Relaxed crystal structures

In3AlAs4 (P-43m), relaxed in HSE06+D3:
{"group": "P-43m", "cell": {"a": 5.916}, "sites": [["In", "3c", 0, 0.5, 0.5], ["Al", "1a", 0, 0, 0], ["As", "4e", 0.2392, 0.2392, 0.2392]]}

In(OH)2F (Pmn21), relaxed in HSE06+D3:
{"group": "Pmn2_1", "cell": {"a": 3.311, "b": 6.871, "c": 5.473}, "sites": [["In", "2a", 0, 0.3285, 0], ["O", "2a", 0, 0.483, 0.3617], ["O", "2a", 0, 0.8254, 0.6258], ["F", "2a", 0, 0.202, 0.6551], ["H", "2a", 0, 0.3641, 0.4665], ["H", "2a", 0, 0.9678, 0.626]]}

In(OH)2F (P21), relaxed in HSE06+D3:
{"group": "P2_1", "cell": {"a": 5.364, "b": 3.332, "c": 13.712, "beta": 100.11}, "sites": [["In", "2a", 0.9806, -0.0085, 0.152], ["In", "2a", 0.5585, 0.5, 0.3255], ["O", "2a", 0.375, 0.0041, 0.2283], ["O", "2a", 0.8899, 0.4888, 0.2475], ["O", "2a", 0.2438, 0.5384, 0.3988], ["O", "2a", 0.736, -0.0005, 0.4033], ["F", "2a", 0.6122, -0.0076, 0.0923], ["F", "2a", 0.0837, 0.4927, 0.0761], ["H", "2a", 0.4646, 0.0039, 0.1684], ["H", "2a", 1.0252, 0.488, 0.3092], ["H", "2a", 0.741, -0.0103, 0.4752], ["H", "2a", 0.2017, 0.8158, 0.408]]}

In3O2(OH)4F (P21/m), relaxed in HSE06+D3:
{"group": "P2_1/m", "cell": {"a": 4.784, "b": 3.297, "c": 18.042, "beta": 93.42}, "sites": [["In", "2e", 0.1006, 0.75, 0.0827], ["In", "2e", 0.6288, 0.25, 0.2074], ["In", "2e", 0.5061, 0.75, 0.3726], ["O", "2e", 0.8243, 0.25, 0.0365], ["O", "2e", 0.3662, 0.25, 0.1084], ["O", "2e", 0.8823, 0.75, 0.1816], ["O", "2e", 0.3723, 0.75, 0.2537], ["O", "2e", 0.7531, 0.25, 0.3269], ["O", "2e", 0.2462, 0.25, 0.3961], ["F", "2e", 0.7687, 0.75, 0.4641], ["H", "2e", 0.6337, 0.25, 0.0561], ["H", "2e", 0.173, 0.75, 0.234], ["H", "2e", 0.9466, 0.25, 0.3508], ["H", "2e", 0.2091, 0.25, 0.4498]]}

TlIn3O3(OH)5F (Pmn21), relaxed in HSE06+D3:
{"group": "Pmn2_1", "cell": {"a": 3.323, "b": 23.492, "c": 4.809}, "sites": [["Tl", "2a", 0, 0.0514, 0.9165], ["In", "2a", 0, 0.8185, 0.5846], ["In", "2a", 0, 0.2763, 0.5853], ["In", "2a", 0, 0.5976, 0.9203], ["O", "2a", 0, 0.9693, 0.1437], ["O", "2a", 0, 0.9104, 0.6892], ["O", "2a", 0, 0.1474, 0.82], ["O", "2a", 0, 0.2008, 0.3423], ["O", "2a", 0, 0.7429, 0.3422], ["O", "2a", 0, 0.6887, 0.8183], ["O", "2a", 0, 0.368, 0.6776], ["O", "2a", 0, 0.4197, 0.1567], ["F", "2a", 0, 0.5268, 0.1558], ["H", "2a", 0, 0.928, 0.8787], ["H", "2a", 0, 0.1616, 0.6245], ["H", "2a", 0, 0.7032, 0.6237], ["H", "2a", 0, 0.386, 0.8652], ["H", "2a", 0, 0.4613, 0.1161]]}

In3O2(OH)4F (P21), relaxed in HSE06+D3:
{"group": "P2_1", "cell": {"a": 4.819, "b": 3.334, "c": 18.817, "beta": 87.21}, "sites": [["In", "2a", 0.0677, 0.75, 0.0791], ["In", "2a", 0.5466, 0.2501, 0.1963], ["In", "2a", 0.3757, 0.7529, 0.3559], ["O", "2a", 0.8114, 0.25, 0.0348], ["O", "2a", 0.3198, 0.25, 0.103], ["O", "2a", 0.8074, 0.75, 0.1727], ["O", "2a", 0.276, 0.75, 0.2428], ["O", "2a", 0.626, 0.2502, 0.3095], ["O", "2a", 0.56, 0.6855, 0.4464], ["F", "2a", 0.0956, 0.2485, 0.3662], ["H", "2a", 0.6135, 0.25, 0.0525], ["H", "2a", 0.0848, 0.7501, 0.2257], ["H", "2a", 0.8096, 0.2509, 0.3298], ["H", "2a", 0.5264, 0.9021, 0.481]]}

TlIn3O3(OH)5F (Pmn21), relaxed in HSE06+D3:
{"group": "Pmn2_1", "cell": {"a": 3.318, "b": 23.413, "c": 4.623}, "sites": [["Tl", "2a", 0, 0.0558, 0.0046], ["In", "2a", 0, 0.8216, -0.0005], ["In", "2a", 0, 0.2815, -0.0008], ["In", "2a", 0, 0.6008, 0.0036], ["O", "2a", 0, 0.9722, 0.237], ["O", "2a", 0, 0.9073, 0.7951], ["O", "2a", 0, 0.1442, 0.7765], ["O", "2a", 0, 0.2043, 0.2441], ["O", "2a", 0, 0.7447, 0.2452], ["O", "2a", 0, 0.6841, 0.7814], ["O", "2a", 0, 0.3652, 0.7805], ["O", "2a", 0, 0.4242, 0.25], ["F", "2a", 0, 0.5315, 0.2645], ["H", "2a", 0, 0.9334, 0.9709], ["H", "2a", 0, 0.1677, 0.9599], ["H", "2a", 0, 0.7087, 0.9617], ["H", "2a", 0, 0.3926, 0.9484], ["H", "2a", 0, 0.4664, 0.2243]]}

TlIn3O3(OH)5F (Cm), relaxed in HSE06+D3:
{"group": "Cm", "cell": {"a": 24.084, "b": 3.291, "c": 4.679, "beta": 101.07}, "sites": [["In", "2a", 0, 0, 0], ["Tl", "2a", 0.6108, 0, 0.5662], ["In", "2a", 0.2269, 0, 0.2367], ["In", "2a", 0.8354, 0, 0.8011], ["O", "2a", 0.5267, 0, 0.2812], ["O", "2a", 0.472, 0, 0.7088], ["O", "2a", 0.1457, 0, 0.3511], ["O", "2a", 0.0823, 0, 0.8435], ["O", "2a", 0.7567, 0, 0.5123], ["O", "2a", 0.6978, 0, 0.927], ["O", "2a", 0.3082, 0, 0.0579], ["O", "2a", 0.3641, 0, 0.579], ["F", "2a", 0.9152, 0, 0.0898], ["H", "2a", 0.4901, 0, 0.534], ["H", "2a", 0.1093, 0, 0.0375], ["H", "2a", 0.7209, 0, 0.7706], ["H", "2a", 0.335, 0, 0.2517], ["H", "2a", 0.4065, 0, 0.6081]]}

TlIn3O3(OH)5F (Pmn21), relaxed in HSE06+D3:
{"group": "Pmn2_1", "cell": {"a": 3.308, "b": 20.767, "c": 5.344}, "sites": [["Tl", "2a", 0, 0.0525, -0.002], ["In", "2a", 0, 0.8242, 0.0009], ["In", "2a", 0, 0.2737, 0.0009], ["In", "2a", 0, 0.6083, 0.0004], ["O", "2a", 0, 0.0067, 0.6245], ["O", "2a", 0, 0.1123, 0.3713], ["O", "2a", 0, 0.88, 0.3583], ["O", "2a", 0, 0.7802, 0.6411], ["O", "2a", 0, 0.2293, 0.6422], ["O", "2a", 0, 0.3289, 0.3627], ["O", "2a", 0, 0.6632, 0.3608], ["O", "2a", 0, 0.4427, 0.6289], ["F", "2a", 0, 0.5675, 0.6465], ["H", "2a", 0, 0.0721, 0.4769], ["H", "2a", 0, 0.8419, 0.4775], ["H", "2a", 0, 0.2898, 0.4771], ["H", "2a", 0, 0.6241, 0.4696], ["H", "2a", 0, 0.4898, 0.6245]]}
